Relaxed structures from a DFT study of these cases:
- H2 adsorbed on amorphous Ta2O5 with 4.7 OH per nm², carrying the product of MoCl5 → MoCl4* + Cl* (with one of the surface's O pulled off it and onto the Mo in the product's settled form)
- the reaction MoOCl4* + H2 → MoHOCl3* + HCl on amorphous Ta2O5 with 4.7 OH per nm², carrying the product of MoCl5 → MoCl4* + Cl* (with one of the surface's O pulled off it and onto the Mo in the product's settled form)
- the reaction MoOCl4* + H2 → MoHCl4(OH)* on amorphous Ta2O5 with 4.7 OH per nm², carrying the product of MoCl5 → MoCl4* + Cl* (with one of the surface's O pulled off it and onto the Mo in the product's settled form)

They can include metastable forms and reference structures, such as a clean host or a free molecule. Learned potentials proposed many of the starting structures, and made any amorphous part.

A slab (Cl5H12MoO66Ta24, net moment 1 μB), relaxed in r2SCAN+rVV10 with the first 49 atoms held:
108
Lattice="11.1278 0 0 -0.443 11.4116 0 0 0 30" pbc="T T F"
H 3.724 9.519 6
H 2.882 7.387 6.176
O 2.842 9.295 6.318
O 2.924 6.495 6.567
H 0.595 9.244 6.573
H 1.854 0.684 7.546
O 0.745 9.534 7.479
H 6.773 5.905 7.679
O 9.882 7.999 7.74
O 7.698 6.181 7.752
O 4.599 10.292 7.785
O 2.536 0.328 8.125
O 4.84 5.154 8.054
Ta 2.679 9.712 8.248
Ta 3.183 6.081 8.387
O 7.596 0.341 8.471
O 9.711 10.951 8.577
H 5.228 4.592 8.747
O 1.61 5.16 8.701
O 10.525 2.332 8.774
O 10.202 5.142 8.752
Ta 9.133 6.652 8.841
O 3.209 7.957 8.753
Ta 5.841 0.005 9.033
O 1.934 2.64 8.963
Ta 10.502 9.309 9.037
O 4.866 1.625 9.154
Ta 9.224 1.087 9.33
Ta 0.372 3.85 9.551
O 7.918 2.576 9.663
O 1.227 9.526 9.707
Ta 3.028 1.444 9.814
O 8.508 8.423 9.819
O 3.427 10.754 9.916
O -0.254 7.551 10.128
O 3.652 5.792 10.381
O 8.093 5.994 10.474
O 5.946 4.169 10.618
O 5.814 10.594 10.649
Ta 7.89 4.029 10.814
O 9.86 3.814 10.904
O 9.649 0.663 11.041
O 5.704 8.032 10.97
O 10.435 9.963 11.014
O 1.763 1.004 11.234
O 3.557 2.826 11.165
O 1.224 3.877 11.188
Ta 7.494 7.897 11.373
O 2.809 8.551 11.393
Ta 4.338 4.614 11.541
Ta 0.816 8.436 11.547
Ta 4.372 9.528 11.647
Ta -0.205 11.41 12.214
O 1.278 6.727 12.399
O -0.043 2.043 12.534
O 7.773 9.377 12.473
O 7.992 3.528 12.589
O 3.715 11.161 12.629
Ta 1.917 2.732 12.69
O 1.007 9.991 12.717
O 10.291 8.078 12.76
O 5.396 5.445 12.904
Ta 10.023 3.591 12.982
O 2.944 4.55 12.959
O 9.986 5.427 12.98
O 7.73 6.802 12.99
O 4.829 8.95 13.353
O 1.696 0.927 13.67
O 9.744 11.121 13.705
O 0.788 3.921 13.797
O 3.554 2.33 13.873
Ta 1.738 5.835 13.996
Ta 9.68 6.996 14.111
Ta 8.251 10.132 14.194
O 6.736 11.195 14.223
Ta 3.439 0.24 14.261
Ta 6.556 5.887 14.32
O 3.072 7.111 14.289
H 4.071 2.981 14.366
O 9.413 3.144 14.735
O 0.2 6.615 14.931
O 8.69 8.439 14.973
O 2.897 9.951 15.047
O 8.387 5.644 15.147
O 5.721 7.181 15.239
Ta 4.099 8.442 15.188
O 4.988 0.739 15.28
O 6.344 4.248 15.303
Ta 8.09 3.733 15.928
Ta 6.617 0.291 16.096
Cl 2.527 4.862 16.099
O 5.489 9.641 16.131
O 7.421 1.993 16.225
O 8.032 10.735 16.192
Cl 2.412 1.392 16.619
O 3.556 7.738 16.836
H 5.933 9.149 16.832
H 8.645 10.552 16.932
H 3.186 6.861 17.033
Cl 10.44 1.577 17.395
O 8.584 4.23 17.655
O 6.094 0.191 17.901
H 9.209 3.755 18.219
Cl 10.336 9.882 18.228
Mo 1.115 0.294 18.282
H 4.919 11.158 18.349
Cl 2.446 10.188 18.424
O 1.219 0.997 19.767

A slab (Cl5H14MoO66Ta24, net moment 1 μB), relaxed in r2SCAN+rVV10 with the first 49 atoms held:
110
Lattice="11.1278 0 0 -0.443 11.4116 0 0 0 30" pbc="T T F"
H 3.724 9.519 6
H 2.882 7.387 6.176
O 2.842 9.295 6.318
O 2.924 6.495 6.567
H 0.595 9.244 6.573
H 1.854 0.684 7.546
O 0.745 9.534 7.479
H 6.773 5.905 7.679
O 9.882 7.999 7.74
O 7.698 6.181 7.752
O 4.599 10.292 7.785
O 2.536 0.328 8.125
O 4.84 5.154 8.054
Ta 2.679 9.712 8.248
Ta 3.183 6.081 8.387
O 7.596 0.341 8.471
O 9.711 10.951 8.577
H 5.228 4.592 8.747
O 1.61 5.16 8.701
O 10.525 2.332 8.774
O 10.202 5.142 8.752
Ta 9.133 6.652 8.841
O 3.209 7.957 8.753
Ta 5.841 0.005 9.033
O 1.934 2.64 8.963
Ta 10.502 9.309 9.037
O 4.866 1.625 9.154
Ta 9.224 1.087 9.33
Ta 0.372 3.85 9.551
O 7.918 2.576 9.663
O 1.227 9.526 9.707
Ta 3.028 1.444 9.814
O 8.508 8.423 9.819
O 3.427 10.754 9.916
O -0.254 7.551 10.128
O 3.652 5.792 10.381
O 8.093 5.994 10.474
O 5.946 4.169 10.618
O 5.814 10.594 10.649
Ta 7.89 4.029 10.814
O 9.86 3.814 10.904
O 9.649 0.663 11.041
O 5.704 8.032 10.97
O 10.435 9.963 11.014
O 1.763 1.004 11.234
O 3.557 2.826 11.165
O 1.224 3.877 11.188
Ta 7.494 7.897 11.373
O 2.809 8.551 11.393
Ta 4.338 4.618 11.543
Ta 0.82 8.439 11.548
Ta 4.371 9.533 11.66
Ta 0.237 -0.001 12.21
O 1.281 6.735 12.418
O -0.046 2.048 12.525
O 7.771 9.382 12.466
O 7.996 3.526 12.594
Ta 1.919 2.727 12.685
O 1.006 9.99 12.719
O 3.709 11.147 12.651
O 10.288 8.086 12.767
O 5.387 5.466 12.902
Ta 10.023 3.59 12.983
O 2.946 4.543 12.963
O 9.982 5.429 12.977
O 7.724 6.796 12.987
O 4.831 8.923 13.354
O 1.68 0.925 13.657
O 9.732 11.135 13.687
O 0.787 3.92 13.793
O 3.539 2.318 13.887
Ta 1.73 5.822 14.008
Ta 9.675 6.995 14.106
Ta 8.258 10.125 14.187
O 6.741 11.201 14.207
Ta 3.407 0.23 14.284
Ta 6.547 5.893 14.322
O 3.089 7.074 14.313
H 4.066 2.966 14.373
O 9.444 3.14 14.754
O 0.191 6.605 14.934
O 8.631 8.413 14.949
O 2.933 9.924 15.031
O 8.379 5.634 15.142
Ta 4.101 8.417 15.197
O 4.954 0.731 15.321
O 6.331 4.243 15.277
O 5.723 7.167 15.287
Ta 8.082 3.732 15.904
Ta 6.617 0.281 16.064
Cl 2.492 4.839 16.113
O 5.501 9.634 16.127
O 7.436 1.98 16.161
O 8.036 10.729 16.165
Cl 0.109 9.812 16.408
Cl 2.327 1.131 16.605
H 6.085 9.094 16.674
O 3.493 7.797 16.869
H 8.52 10.483 16.982
H 3.1 6.933 17.069
O 8.561 4.17 17.646
O 6.306 0.185 17.918
Mo 0.725 0.029 18.048
H 9.16 3.676 18.227
Cl 11.038 2.197 18.373
H 5.538 11.018 18.608
Cl 9.351 10.65 18.899
O 1.302 10.972 19.255
H 4.975 1.937 23.637
H 5.292 1.296 23.833

A slab (Cl5H14MoO66Ta24, net moment 1 μB), relaxed in r2SCAN+rVV10 with the first 49 atoms held:
110
Lattice="11.1278 0 0 -0.443 11.4116 0 0 0 30" pbc="T T F"
H 3.724 9.519 6
H 2.882 7.387 6.176
O 2.842 9.295 6.318
O 2.924 6.495 6.567
H 0.595 9.244 6.573
H 1.854 0.684 7.546
O 0.745 9.534 7.479
H 6.773 5.905 7.679
O 9.882 7.999 7.74
O 7.698 6.181 7.752
O 4.599 10.292 7.785
O 2.536 0.328 8.125
O 4.84 5.154 8.054
Ta 2.679 9.712 8.248
Ta 3.183 6.081 8.387
O 7.596 0.341 8.471
O 9.711 10.951 8.577
H 5.228 4.592 8.747
O 1.61 5.16 8.701
O 10.525 2.332 8.774
O 10.202 5.142 8.752
Ta 9.133 6.652 8.841
O 3.209 7.957 8.753
Ta 5.841 0.005 9.033
O 1.934 2.64 8.963
Ta 10.502 9.309 9.037
O 4.866 1.625 9.154
Ta 9.224 1.087 9.33
Ta 0.372 3.85 9.551
O 7.918 2.576 9.663
O 1.227 9.526 9.707
Ta 3.028 1.444 9.814
O 8.508 8.423 9.819
O 3.427 10.754 9.916
O -0.254 7.551 10.128
O 3.652 5.792 10.381
O 8.093 5.994 10.474
O 5.946 4.169 10.618
O 5.814 10.594 10.649
Ta 7.89 4.029 10.814
O 9.86 3.814 10.904
O 9.649 0.663 11.041
O 5.704 8.032 10.97
O 10.435 9.963 11.014
O 1.763 1.004 11.234
O 3.557 2.826 11.165
O 1.224 3.877 11.188
Ta 7.494 7.897 11.373
O 2.809 8.551 11.393
Ta 4.343 4.619 11.547
Ta 0.816 8.437 11.55
Ta 4.366 9.542 11.658
Ta -0.207 11.409 12.211
O 1.29 6.733 12.416
O -0.043 2.04 12.528
O 7.764 9.379 12.472
O 7.998 3.525 12.584
O 3.71 11.163 12.648
Ta 1.923 2.722 12.687
O 1.016 10 12.704
O 10.301 8.091 12.77
O 5.397 5.444 12.919
O 9.998 5.442 12.945
Ta 10.039 3.603 12.956
O 2.946 4.542 12.958
O 7.73 6.798 12.985
O 4.838 8.962 13.368
O 1.674 0.927 13.683
O 9.749 11.101 13.697
O 0.79 3.917 13.792
O 3.54 2.322 13.885
Ta 1.742 5.82 14.004
Ta 9.693 6.979 14.105
Ta 8.274 10.097 14.191
O 6.747 11.181 14.229
Ta 3.403 0.225 14.286
Ta 6.553 5.909 14.338
O 3.087 7.084 14.314
H 4.042 2.976 14.389
O 9.415 3.206 14.707
O 0.203 6.589 14.94
O 8.681 8.405 14.957
O 2.87 9.912 14.994
O 8.391 5.648 15.14
O 5.741 7.231 15.247
Ta 4.096 8.434 15.19
O 4.924 0.732 15.355
O 6.33 4.303 15.36
Ta 8.093 3.726 15.912
Ta 6.607 0.259 16.053
O 10.41 1.28 16.134
O 7.422 1.975 16.076
Cl 2.525 4.828 16.099
O 8.001 10.63 16.165
O 5.331 9.717 16.255
Cl 2.433 1.115 16.727
O 3.511 7.783 16.861
Cl 0.119 9.88 16.859
H 8.443 10.28 16.954
H 3.138 6.908 17.052
H 5.414 9.439 17.177
Mo 0.175 0.711 17.394
O 8.711 4.062 17.63
O 6.544 0.171 17.949
H 9.475 3.719 18.128
H 7.242 0.277 18.606
H 3.287 9.81 18.643
Cl 0.405 2.59 18.778
H 3.678 10.401 18.871
Cl 9.276 11.328 18.961

A slab (Cl5H12MoO66Ta24, net moment 1 μB), relaxed in r2SCAN+rVV10 with the first 49 atoms held:
108
Lattice="11.1278 0 0 -0.443 11.4116 0 0 0 30" pbc="T T F"
H 3.724 9.519 6
H 2.882 7.387 6.176
O 2.842 9.295 6.318
O 2.924 6.495 6.567
H 0.595 9.244 6.573
H 1.854 0.684 7.546
O 0.745 9.534 7.479
H 6.773 5.905 7.679
O 9.882 7.999 7.74
O 7.698 6.181 7.752
O 4.599 10.292 7.785
O 2.536 0.328 8.125
O 4.84 5.154 8.054
Ta 2.679 9.712 8.248
Ta 3.183 6.081 8.387
O 7.596 0.341 8.471
O 9.711 10.951 8.577
H 5.228 4.592 8.747
O 1.61 5.16 8.701
O 10.525 2.332 8.774
O 10.202 5.142 8.752
Ta 9.133 6.652 8.841
O 3.209 7.957 8.753
Ta 5.841 0.005 9.033
O 1.934 2.64 8.963
Ta 10.502 9.309 9.037
O 4.866 1.625 9.154
Ta 9.224 1.087 9.33
Ta 0.372 3.85 9.551
O 7.918 2.576 9.663
O 1.227 9.526 9.707
Ta 3.028 1.444 9.814
O 8.508 8.423 9.819
O 3.427 10.754 9.916
O -0.254 7.551 10.128
O 3.652 5.792 10.381
O 8.093 5.994 10.474
O 5.946 4.169 10.618
O 5.814 10.594 10.649
Ta 7.89 4.029 10.814
O 9.86 3.814 10.904
O 9.649 0.663 11.041
O 5.704 8.032 10.97
O 10.435 9.963 11.014
O 1.763 1.004 11.234
O 3.557 2.826 11.165
O 1.224 3.877 11.188
Ta 7.494 7.897 11.373
O 2.809 8.551 11.393
Ta 4.338 4.618 11.543
Ta 0.82 8.439 11.548
Ta 4.37 9.533 11.66
Ta 0.237 -0.001 12.21
O 1.281 6.735 12.418
O -0.046 2.048 12.524
O 7.771 9.381 12.466
O 7.996 3.526 12.594
Ta 1.919 2.727 12.685
O 1.006 9.99 12.719
O 3.708 11.147 12.65
O 10.288 8.086 12.766
O 5.387 5.465 12.903
Ta 10.023 3.59 12.982
O 2.946 4.543 12.963
O 9.983 5.429 12.976
O 7.724 6.796 12.987
O 4.831 8.924 13.354
O 1.68 0.925 13.658
O 9.732 11.135 13.687
O 0.787 3.92 13.793
O 3.539 2.317 13.886
Ta 1.731 5.822 14.008
Ta 9.675 6.995 14.106
Ta 8.259 10.125 14.187
O 6.741 11.2 14.207
Ta 3.407 0.23 14.284
Ta 6.547 5.893 14.323
O 3.089 7.075 14.313
H 4.066 2.966 14.372
O 9.444 3.139 14.754
O 0.191 6.606 14.934
O 8.634 8.413 14.95
O 2.932 9.925 15.032
O 8.379 5.634 15.142
Ta 4.101 8.418 15.197
O 4.954 0.731 15.319
O 6.331 4.245 15.279
O 5.723 7.169 15.286
Ta 8.082 3.733 15.904
Ta 6.617 0.282 16.064
Cl 2.493 4.84 16.113
O 5.5 9.635 16.127
O 7.437 1.98 16.16
O 8.035 10.729 16.165
Cl 0.104 9.827 16.422
Cl 2.334 1.137 16.605
H 6.083 9.096 16.675
O 3.494 7.797 16.868
H 8.524 10.491 16.981
H 3.101 6.933 17.068
O 8.565 4.166 17.646
O 6.303 0.187 17.917
Mo 0.728 0.052 18.054
H 9.174 3.675 18.22
Cl -0.067 2.229 18.377
H 5.531 11.018 18.603
Cl 9.345 10.695 18.902
O 1.299 10.992 19.263

A slab (Cl5H12MoO66Ta24, net moment 1 μB), relaxed in r2SCAN+rVV10 with the first 49 atoms held:
108
Lattice="11.1278 0 0 -0.443 11.4116 0 0 0 30" pbc="T T F"
H 3.724 9.519 6
H 2.882 7.387 6.176
O 2.842 9.295 6.318
O 2.924 6.495 6.567
H 0.595 9.244 6.573
H 1.854 0.684 7.546
O 0.745 9.534 7.479
H 6.773 5.905 7.679
O 9.882 7.999 7.74
O 7.698 6.181 7.752
O 4.599 10.292 7.785
O 2.536 0.328 8.125
O 4.84 5.154 8.054
Ta 2.679 9.712 8.248
Ta 3.183 6.081 8.387
O 7.596 0.341 8.471
O 9.711 10.951 8.577
H 5.228 4.592 8.747
O 1.61 5.16 8.701
O 10.525 2.332 8.774
O 10.202 5.142 8.752
Ta 9.133 6.652 8.841
O 3.209 7.957 8.753
Ta 5.841 0.005 9.033
O 1.934 2.64 8.963
Ta 10.502 9.309 9.037
O 4.866 1.625 9.154
Ta 9.224 1.087 9.33
Ta 0.372 3.85 9.551
O 7.918 2.576 9.663
O 1.227 9.526 9.707
Ta 3.028 1.444 9.814
O 8.508 8.423 9.819
O 3.427 10.754 9.916
O -0.254 7.551 10.128
O 3.652 5.792 10.381
O 8.093 5.994 10.474
O 5.946 4.169 10.618
O 5.814 10.594 10.649
Ta 7.89 4.029 10.814
O 9.86 3.814 10.904
O 9.649 0.663 11.041
O 5.704 8.032 10.97
O 10.435 9.963 11.014
O 1.763 1.004 11.234
O 3.557 2.826 11.165
O 1.224 3.877 11.188
Ta 7.494 7.897 11.373
O 2.809 8.551 11.393
Ta 4.338 4.618 11.543
Ta 0.82 8.439 11.548
Ta 4.37 9.533 11.66
Ta 0.237 -0.001 12.21
O 1.281 6.735 12.418
O -0.046 2.048 12.524
O 7.771 9.381 12.467
O 7.996 3.527 12.594
Ta 1.919 2.727 12.684
O 1.006 9.99 12.719
O 3.709 11.147 12.651
O 10.288 8.086 12.767
O 5.387 5.466 12.902
Ta 10.024 3.59 12.982
O 2.946 4.542 12.963
O 9.982 5.429 12.977
O 7.724 6.795 12.987
O 4.832 8.923 13.354
O 1.679 0.925 13.657
O 9.732 11.135 13.687
O 0.787 3.92 13.793
O 3.538 2.317 13.887
Ta 1.731 5.821 14.008
Ta 9.676 6.995 14.106
Ta 8.258 10.125 14.187
O 6.741 11.201 14.208
Ta 3.406 0.229 14.285
Ta 6.547 5.893 14.322
O 3.09 7.073 14.312
H 4.066 2.965 14.373
O 9.444 3.139 14.753
O 0.191 6.605 14.935
O 8.631 8.413 14.949
O 2.933 9.923 15.031
O 8.379 5.634 15.142
Ta 4.101 8.416 15.197
O 4.954 0.73 15.321
O 6.331 4.243 15.277
O 5.723 7.167 15.287
Ta 8.081 3.732 15.903
Ta 6.617 0.28 16.065
Cl 2.493 4.838 16.113
O 5.501 9.634 16.126
O 7.436 1.979 16.161
O 8.035 10.728 16.166
Cl 0.11 9.81 16.405
Cl 2.327 1.129 16.604
H 6.083 9.094 16.675
O 3.494 7.796 16.868
H 8.519 10.481 16.983
H 3.103 6.931 17.068
O 8.562 4.17 17.646
O 6.304 0.184 17.918
Mo 0.725 0.025 18.046
H 9.159 3.672 18.226
Cl 11.033 2.192 18.369
H 5.535 11.018 18.608
Cl 9.352 10.642 18.898
O 1.303 10.968 19.251

A slab (Cl5H12MoO66Ta24, net moment 1 μB), relaxed in r2SCAN+rVV10 with the first 49 atoms held:
108
Lattice="11.1278 0 0 -0.443 11.4116 0 0 0 30" pbc="T T F"
H 3.724 9.519 6
H 2.882 7.387 6.176
O 2.842 9.295 6.318
O 2.924 6.495 6.567
H 0.595 9.244 6.573
H 1.854 0.684 7.546
O 0.745 9.534 7.479
H 6.773 5.905 7.679
O 9.882 7.999 7.74
O 7.698 6.181 7.752
O 4.599 10.292 7.785
O 2.536 0.328 8.125
O 4.84 5.154 8.054
Ta 2.679 9.712 8.248
Ta 3.183 6.081 8.387
O 7.596 0.341 8.471
O 9.711 10.951 8.577
H 5.228 4.592 8.747
O 1.61 5.16 8.701
O 10.525 2.332 8.774
O 10.202 5.142 8.752
Ta 9.133 6.652 8.841
O 3.209 7.957 8.753
Ta 5.841 0.005 9.033
O 1.934 2.64 8.963
Ta 10.502 9.309 9.037
O 4.866 1.625 9.154
Ta 9.224 1.087 9.33
Ta 0.372 3.85 9.551
O 7.918 2.576 9.663
O 1.227 9.526 9.707
Ta 3.028 1.444 9.814
O 8.508 8.423 9.819
O 3.427 10.754 9.916
O -0.254 7.551 10.128
O 3.652 5.792 10.381
O 8.093 5.994 10.474
O 5.946 4.169 10.618
O 5.814 10.594 10.649
Ta 7.89 4.029 10.814
O 9.86 3.814 10.904
O 9.649 0.663 11.041
O 5.704 8.032 10.97
O 10.435 9.963 11.014
O 1.763 1.004 11.234
O 3.557 2.826 11.165
O 1.224 3.877 11.188
Ta 7.494 7.897 11.373
O 2.809 8.551 11.393
Ta 4.342 4.618 11.546
Ta 0.817 8.437 11.55
Ta 4.367 9.54 11.657
Ta -0.204 11.409 12.209
O 1.288 6.734 12.417
O -0.043 2.04 12.532
O 7.764 9.381 12.469
O 7.997 3.523 12.584
O 3.713 11.166 12.644
Ta 1.922 2.725 12.689
O 1.018 10 12.703
O 10.301 8.093 12.771
O 5.396 5.442 12.92
O 9.994 5.442 12.948
Ta 10.036 3.603 12.958
O 2.944 4.545 12.958
O 7.727 6.8 12.987
O 4.838 8.964 13.367
O 1.68 0.929 13.684
O 9.755 11.098 13.696
O 0.789 3.919 13.793
O 3.543 2.327 13.886
Ta 1.74 5.821 14.006
Ta 9.69 6.982 14.106
Ta 8.276 10.102 14.185
O 6.763 11.204 14.223
Ta 3.412 0.231 14.282
Ta 6.55 5.91 14.339
O 3.083 7.088 14.318
H 4.043 2.982 14.391
O 9.411 3.213 14.71
O 0.2 6.589 14.94
O 8.679 8.409 14.956
O 2.874 9.919 14.995
O 8.388 5.654 15.144
Ta 4.093 8.438 15.191
O 4.935 0.735 15.35
O 5.735 7.228 15.25
O 6.33 4.304 15.363
Ta 8.094 3.736 15.919
Ta 6.616 0.267 16.053
O 10.437 1.279 16.092
O 7.43 1.981 16.102
Cl 2.525 4.829 16.098
O 5.35 9.717 16.234
O 8.008 10.637 16.162
Cl 2.452 1.103 16.743
O 3.518 7.801 16.868
Cl 0.106 9.891 16.866
H 8.451 10.28 16.947
H 3.143 6.932 17.078
H 5.51 9.398 17.131
Mo 0.181 0.731 17.376
O 8.719 4.08 17.633
O 6.535 0.153 17.948
H 9.493 3.735 18.117
H 7.22 0.307 18.608
Cl 0.393 2.649 18.718
Cl 9.281 11.385 18.954

A slab (Cl4H13MoO66Ta24, net moment 1 μB), relaxed in r2SCAN+rVV10 with the first 49 atoms held:
108
Lattice="11.1278 0 0 -0.443 11.4116 0 0 0 30" pbc="T T F"
H 3.724 9.519 6
H 2.882 7.387 6.176
O 2.842 9.295 6.318
O 2.924 6.495 6.567
H 0.595 9.244 6.573
H 1.854 0.684 7.546
O 0.745 9.534 7.479
H 6.773 5.905 7.679
O 9.882 7.999 7.74
O 7.698 6.181 7.752
O 4.599 10.292 7.785
O 2.536 0.328 8.125
O 4.84 5.154 8.054
Ta 2.679 9.712 8.248
Ta 3.183 6.081 8.387
O 7.596 0.341 8.471
O 9.711 10.951 8.577
H 5.228 4.592 8.747
O 1.61 5.16 8.701
O 10.525 2.332 8.774
O 10.202 5.142 8.752
Ta 9.133 6.652 8.841
O 3.209 7.957 8.753
Ta 5.841 0.005 9.033
O 1.934 2.64 8.963
Ta 10.502 9.309 9.037
O 4.866 1.625 9.154
Ta 9.224 1.087 9.33
Ta 0.372 3.85 9.551
O 7.918 2.576 9.663
O 1.227 9.526 9.707
Ta 3.028 1.444 9.814
O 8.508 8.423 9.819
O 3.427 10.754 9.916
O -0.254 7.551 10.128
O 3.652 5.792 10.381
O 8.093 5.994 10.474
O 5.946 4.169 10.618
O 5.814 10.594 10.649
Ta 7.89 4.029 10.814
O 9.86 3.814 10.904
O 9.649 0.663 11.041
O 5.704 8.032 10.97
O 10.435 9.963 11.014
O 1.763 1.004 11.234
O 3.557 2.826 11.165
O 1.224 3.877 11.188
Ta 7.494 7.897 11.373
O 2.809 8.551 11.393
Ta 4.337 4.618 11.542
Ta 0.822 8.442 11.55
Ta 4.372 9.531 11.663
Ta 0.236 -0.001 12.209
O 1.278 6.734 12.419
O -0.042 2.048 12.523
O 7.774 9.374 12.474
O 7.996 3.52 12.591
Ta 1.922 2.725 12.684
O 1.009 9.992 12.715
O 3.715 11.145 12.659
O 10.292 8.09 12.787
O 5.378 5.48 12.896
Ta 10.023 3.587 12.981
O 2.946 4.541 12.962
O 9.969 5.427 12.978
O 7.722 6.784 12.981
O 4.833 8.912 13.355
O 1.688 0.926 13.656
O 9.718 11.146 13.666
O 0.785 3.919 13.791
O 3.538 2.322 13.903
Ta 1.728 5.818 14.006
Ta 9.672 6.988 14.112
Ta 8.272 10.112 14.202
O 6.75 11.183 14.223
Ta 3.414 0.237 14.292
Ta 6.545 5.889 14.314
O 3.074 7.083 14.321
H 4.069 2.974 14.379
O 9.439 3.125 14.749
O 0.182 6.565 14.939
O 8.576 8.378 14.941
O 2.967 9.933 15.041
O 8.369 5.618 15.147
O 6.325 4.208 15.225
Ta 4.106 8.409 15.202
O 4.97 0.735 15.332
O 5.713 7.144 15.297
Ta 8.064 3.719 15.886
Ta 6.624 0.263 16.075
Cl 2.521 4.823 16.104
O 5.519 9.62 16.133
Cl 0.077 9.705 16.076
O 7.442 1.972 16.205
O 8.054 10.724 16.18
Cl 2.292 1.055 16.621
H 6.118 9.074 16.657
O 3.491 7.804 16.877
H 8.571 10.469 16.975
H 3.089 6.945 17.079
O 8.551 4.2 17.624
O 6.3 0.159 17.932
Mo 0.569 10.978 18.003
H 8.774 3.699 18.412
H 0.539 1.091 18.575
H 5.473 10.962 18.565
Cl 9.566 10.411 18.844
O 1.657 10.363 19.087

A slab (Cl5H14MoO66Ta24, net moment 1 μB), relaxed in r2SCAN+rVV10 with the first 49 atoms held:
110
Lattice="11.1278 0 0 -0.443 11.4116 0 0 0 30" pbc="T T F"
H 3.724 9.519 6
H 2.882 7.387 6.176
O 2.842 9.295 6.318
O 2.924 6.495 6.567
H 0.595 9.244 6.573
H 1.854 0.684 7.546
O 0.745 9.534 7.479
H 6.773 5.905 7.679
O 9.882 7.999 7.74
O 7.698 6.181 7.752
O 4.599 10.292 7.785
O 2.536 0.328 8.125
O 4.84 5.154 8.054
Ta 2.679 9.712 8.248
Ta 3.183 6.081 8.387
O 7.596 0.341 8.471
O 9.711 10.951 8.577
H 5.228 4.592 8.747
O 1.61 5.16 8.701
O 10.525 2.332 8.774
O 10.202 5.142 8.752
Ta 9.133 6.652 8.841
O 3.209 7.957 8.753
Ta 5.841 0.005 9.033
O 1.934 2.64 8.963
Ta 10.502 9.309 9.037
O 4.866 1.625 9.154
Ta 9.224 1.087 9.33
Ta 0.372 3.85 9.551
O 7.918 2.576 9.663
O 1.227 9.526 9.707
Ta 3.028 1.444 9.814
O 8.508 8.423 9.819
O 3.427 10.754 9.916
O -0.254 7.551 10.128
O 3.652 5.792 10.381
O 8.093 5.994 10.474
O 5.946 4.169 10.618
O 5.814 10.594 10.649
Ta 7.89 4.029 10.814
O 9.86 3.814 10.904
O 9.649 0.663 11.041
O 5.704 8.032 10.97
O 10.435 9.963 11.014
O 1.763 1.004 11.234
O 3.557 2.826 11.165
O 1.224 3.877 11.188
Ta 7.494 7.897 11.373
O 2.809 8.551 11.393
Ta 4.338 4.618 11.543
Ta 0.82 8.439 11.548
Ta 4.371 9.532 11.66
Ta 0.237 -0.001 12.21
O 1.281 6.735 12.418
O -0.046 2.048 12.525
O 7.771 9.381 12.466
O 7.996 3.526 12.594
Ta 1.919 2.727 12.685
O 1.006 9.99 12.719
O 3.708 11.147 12.651
O 10.288 8.086 12.767
O 5.387 5.466 12.902
Ta 10.023 3.59 12.983
O 2.946 4.543 12.963
O 9.982 5.429 12.977
O 7.724 6.796 12.987
O 4.831 8.923 13.354
O 1.68 0.925 13.657
O 9.732 11.135 13.687
O 0.787 3.92 13.793
O 3.539 2.317 13.887
Ta 1.73 5.822 14.008
Ta 9.675 6.995 14.106
Ta 8.258 10.125 14.187
O 6.741 11.201 14.207
Ta 3.407 0.23 14.284
Ta 6.547 5.893 14.322
O 3.089 7.074 14.312
H 4.066 2.966 14.372
O 9.444 3.139 14.754
O 0.191 6.605 14.934
O 8.631 8.413 14.949
O 2.933 9.924 15.031
O 8.379 5.634 15.143
Ta 4.101 8.417 15.197
O 4.954 0.731 15.321
O 6.331 4.243 15.278
O 5.723 7.167 15.288
Ta 8.082 3.732 15.903
Ta 6.617 0.281 16.064
Cl 2.492 4.839 16.113
O 5.501 9.634 16.127
O 7.436 1.98 16.161
O 8.036 10.729 16.165
Cl 0.108 9.814 16.41
Cl 2.328 1.131 16.605
H 6.085 9.094 16.674
O 3.493 7.797 16.868
H 8.521 10.483 16.982
H 3.1 6.933 17.068
O 8.561 4.169 17.646
O 6.306 0.184 17.918
Mo 0.725 0.031 18.049
H 9.161 3.674 18.227
Cl 11.04 2.2 18.373
H 5.538 11.015 18.607
Cl 9.35 10.654 18.899
O 1.301 10.974 19.256
H 4.422 8.608 23.737
H 4.617 9.3 23.917
